Relaxed structures: amorphous In41Ga32Zn27 oxide

A learned potential made each cell by melting and quenching, and DFT then relaxed it at 0 K.

A cell of the glass, with its volume free (Ga13In17O56Zn11), relaxed in r2SCAN+rVV10:
97
Lattice="10.7312 0 0 0 10.7312 0 0 0 10.7312" pbc="T T T"
O 4.839 0.286 0.104
In 3.552 6.822 0.099
Zn 1.81 9.331 0.138
O 7.839 9.855 0.499
O 10.71 2.215 0.577
In 8.82 3.293 0.568
O 2.379 0.289 1.08
O 7.431 1.618 1.245
O 5.479 3.653 1.505
O 2.052 7.954 1.507
Ga 0.657 0.817 1.573
In 6.48 8.453 1.609
Ga 4.061 0.17 1.773
O 1.157 4.623 1.956
O 3.926 6.438 2.11
Ga 8.23 0.235 2.319
Zn 0.989 6.492 2.314
O 6.686 6.544 2.389
O 8.501 3.838 2.525
O 9.934 7.229 2.478
O 4.612 9.263 2.476
O 10.051 0.052 2.626
Ga 6.401 2.398 2.659
In 8.526 5.837 2.82
In 5.184 5.2 3.005
Ga 3.228 7.931 3.036
O 4.871 1.201 3.091
O 1.322 1.785 3.137
O 7.712 9.344 3.127
Ga 1.207 3.602 3.439
O 7.802 1.54 3.726
In 9.767 8.865 3.742
O 5.799 3.514 4.049
O 1.146 9.337 4.005
O 2.892 3.979 4.149
O 1.983 6.65 4.122
Zn 8.793 3.282 4.452
Zn 4.763 10.14 4.513
In 0.643 0.539 4.634
In 3.991 2.348 4.755
O 10.689 3.739 4.837
O 8.054 5.289 4.835
O 3.7 8.519 4.798
O 4.758 5.75 5.226
O 3.168 0.523 5.319
Ga 2.857 5.452 5.401
Ga 1.63 8.128 5.4
O 9.502 10.403 5.384
Zn 7.843 0.796 5.519
O 10.39 7.713 5.599
O 6.143 10.596 5.808
In 6.257 4.3 5.924
Zn 4.484 7.456 6.233
O 8 2.732 6.31
In 8.865 6.391 6.369
O 0.867 1.43 6.532
O 4.962 2.756 6.556
O 2.524 6.969 6.665
In 0.586 3.526 6.844
O 2.5 4.294 6.849
Ga 9.999 9.264 6.856
O 1.264 9.434 6.866
Ga 2.282 0.276 6.955
O 8.373 8.239 7.136
Zn 6.779 9.226 7.07
Zn 5.387 1.076 7.319
O 7.108 5.391 7.473
O 9.806 5.053 7.746
O 5.444 7.918 7.759
In 8.15 3.631 8.223
O 3.493 0.502 8.294
O 9.514 10.327 8.321
Zn 1.816 7.367 8.413
O 6.195 10.448 8.498
Zn 3.24 4.509 8.597
O 0.598 2.936 8.805
O 0 7.658 8.981
In 6.46 6.605 9.131
Zn 4.716 9.282 9.219
In 10.497 1.15 9.281
O 5.608 2.349 9.354
Ga 9.825 6.11 9.4
O 8.561 2.01 9.482
O 4.783 5.337 9.602
O 2.958 8.493 9.567
O 2.076 5.72 9.725
Ga 3.904 1.541 9.775
O 8.317 7.127 9.917
In 9.313 8.985 9.944
In 6.914 0.742 10.117
O 3.119 3.125 10.139
O 7.383 4.417 10.085
Ga 5.615 3.878 10.43
O 5.475 7.899 10.585
In 1.219 3.938 10.677
O 10.065 4.904 10.704
O 0.135 10.289 10.698

A cell of the glass, with its volume free (Ga14In18O60Zn12), relaxed in r2SCAN+rVV10:
104
Lattice="10.9107 0 0 0 10.9107 0 0 0 10.9107" pbc="T T T"
O 8.476 1.088 0.06
O 1.889 9.292 0.239
Zn 6.077 7.112 0.287
O 7.956 7.414 0.407
In 10.62 4.662 0.57
O 5.391 5.299 0.557
Zn 10.564 1.406 0.704
O 5.884 0.079 0.959
Zn 1.206 7.582 1.018
O 7.062 2.93 1.335
O 3.494 3.632 1.381
Ga 9.887 9.587 1.414
Zn 4.9 9.408 1.544
O 2.477 1.314 1.551
Ga 7.424 0.728 1.743
O 10.425 2.944 1.734
In 3.594 5.908 1.72
Ga 2.009 10.47 1.726
Zn 5.432 3.743 1.862
O 0.188 10.844 1.896
O 9.24 5.27 2.025
Ga 8.827 7.004 1.986
O 5.122 7.523 2.073
O 8.272 9.972 2.204
O 10.38 8.021 2.32
O 1.884 6.744 2.658
O 3.347 9.656 2.692
In 8.642 3.418 2.818
Ga 2.95 2.564 2.92
O 7.986 1.478 3.339
O 4.704 5.013 3.339
O 7.825 7.504 3.444
O 4.741 2.38 3.817
In 6.032 6.607 3.755
O 1.997 3.868 3.884
O 7.187 4.63 4.11
In 0.519 7.319 4.228
In 8.293 9.384 4.213
O 2.342 1.199 4.255
Ga 3.629 8.966 4.38
O 9.585 3.35 4.738
Zn 3.136 5.352 4.655
In 0.753 2.554 4.909
Ga 5.709 3.656 4.919
O 4.408 7.334 4.914
Ga 4.032 1.062 4.993
O 1.911 8.854 5.11
O 10.071 8.786 5.189
O 4.705 10.273 5.195
O 10.533 0.916 5.382
O 9.878 6.155 5.363
In 8.537 1.523 5.483
Ga 8.599 4.758 5.549
O 1.775 6.278 5.699
O 7.653 10.565 5.733
O 6.76 2.53 5.94
O 4.524 4.656 6.036
O 7.024 7.93 6.14
In 0.561 10.184 6.101
Zn 8.953 7.61 6.426
Zn 0.395 5.178 6.535
O 4.048 1.879 6.661
O 7.221 5.292 6.69
Zn 2.595 7.776 6.725
In 6.094 9.671 6.833
O 1.244 3.268 6.892
Zn 3.194 3.575 7.034
In 5.504 6.551 6.958
O 9.598 4.304 7.266
O 2.239 10.617 7.348
O 4.409 8.388 7.516
Zn 6.632 1.978 7.741
O 8.714 1.691 7.849
O 10.54 9.845 7.947
Ga 3.691 0.634 7.964
O 5.555 0.311 8.24
O 0.852 5.571 8.384
O 3.799 5.98 8.414
O 9.308 7.189 8.434
In 10.623 2.913 8.466
In 8.203 5.209 8.54
O 1.668 8.167 8.561
In 9.148 0.052 9.021
O 7.493 9.564 8.962
O 3.504 3.531 9.097
O 6.505 6.347 9.066
Ga 0.194 7.128 9.063
O 6.639 3.248 9.221
In 1.281 10.26 9.272
Ga 2.297 5.066 9.389
In 5.196 4.723 9.52
In 3.56 7.872 9.477
O 3.083 0.606 9.699
O 0.102 1.172 9.704
Ga 8.49 8.242 9.787
O 9.183 3.955 10.011
Zn 5.976 10.386 10.013
O 1.143 3.723 10.221
O 5.047 8.717 10.547
O 9.831 9.389 10.491
Ga 7.825 2.798 10.57
In 2.714 2.366 10.719
O 2.665 6.345 10.774
O 10.781 6.659 10.822

A cell of the glass, with its volume free (Ga14In18O60Zn12), relaxed in r2SCAN+rVV10:
104
Lattice="10.8769 0 0 0 10.8769 0 0 0 10.8769" pbc="T T T"
O 7.922 7.708 0.225
O 10.57 9.027 0.31
O 9.937 1.804 0.507
Zn 3.345 10.73 0.52
O 8.576 4.502 0.592
O 3.851 1.726 0.803
O 3.525 4.738 0.848
O 8.142 10.38 0.94
O 6.688 2.131 1.043
Zn 8.704 6.372 1.283
In 1.377 8.199 1.401
O 0.717 3.801 1.486
O 5.255 10.159 1.597
In 4.74 6.195 1.78
Ga 9.751 9.794 1.855
In 2.896 3.183 2.078
O 6.842 5.792 2.066
O 2.477 10.105 2.156
In 7.175 3.758 2.31
O 10.407 6.531 2.257
Ga 6.977 9.471 2.261
Zn 10.442 2.241 2.381
O 3.004 7.305 2.464
In 5.474 1.092 2.621
Ga 0.412 5.051 2.869
O 8.638 8.69 2.909
O 10.268 0.37 3.044
O 0.38 9.014 2.998
O 8.745 2.748 3.134
O 4.923 3.041 3.077
O 5.914 8.151 3.146
O 1.549 1.949 3.337
In 4.023 9.108 3.3
Ga 1.263 10.859 3.427
O 2.148 4.634 3.556
O 7.099 0.057 3.661
O 4.734 5.734 3.884
Ga 10.096 7.776 3.883
In 6.829 6.505 4.142
O 4.501 0.073 4.249
Ga 2.884 6.325 4.3
O 10.608 4.186 4.379
O 7.104 4.348 4.505
O 0.868 6.872 4.636
In 9.014 0.058 4.773
Ga 1.557 3.223 4.843
Ga 8.798 3.503 4.85
O 8.899 6.757 4.955
In 4.889 3.834 5.096
O 3.311 8.04 5.108
O 1.74 10.581 5.183
O 10.081 9.121 5.436
Ga 6.08 10.809 5.399
O 3.183 2.604 5.64
Zn 3.381 0.615 5.821
O 9.101 1.876 5.804
O 3.192 5.264 5.855
Zn 10.512 5.648 5.857
In 1.293 8.646 5.884
O 5.907 1.663 6.079
O 6.568 7.132 6.192
O 7.642 10.158 6.195
Zn 4.773 7.867 6.426
O 0.813 3.235 6.555
O 9 4.493 6.587
In 8.401 8.281 6.573
O 4.882 9.823 6.584
Zn 7.332 5.432 6.943
O 5.719 4.258 6.996
O 0.791 6.369 7.268
Ga 2.497 5.801 7.396
In 9.882 2.739 7.527
In 6.551 2.492 7.82
In 2.345 2.695 7.837
O 3.323 0.894 7.876
O 1.444 8.874 7.943
O 3.915 6.962 8.072
O 9.319 7.939 8.401
In 5.343 10.37 8.479
Zn 4.903 5.141 8.588
O 2.908 4.519 8.722
Zn 2.223 10.394 8.68
O 6.858 5.901 8.838
O 8.312 2.933 8.937
O 6.783 8.947 8.922
In 0.315 7.396 9.04
O 0.452 2.469 9.093
O 9.351 0.272 9.239
O 6.159 1.09 9.438
O 5.628 3.687 9.673
Ga 3.658 7.842 9.708
O 3.859 9.65 9.762
Zn 7.454 4.442 9.947
Ga 6.622 7.38 9.884
In 8.726 9.297 9.925
O 0.298 5.508 10.008
Ga 0.012 0.851 10.08
O 1.627 0.17 10.383
O 2.052 7.365 10.448
Zn 2.137 5.239 10.543
In 10.342 3.763 10.635
Zn 8.094 1.239 10.723
Ga 5.284 2.242 10.681
O 4.993 7.075 10.729
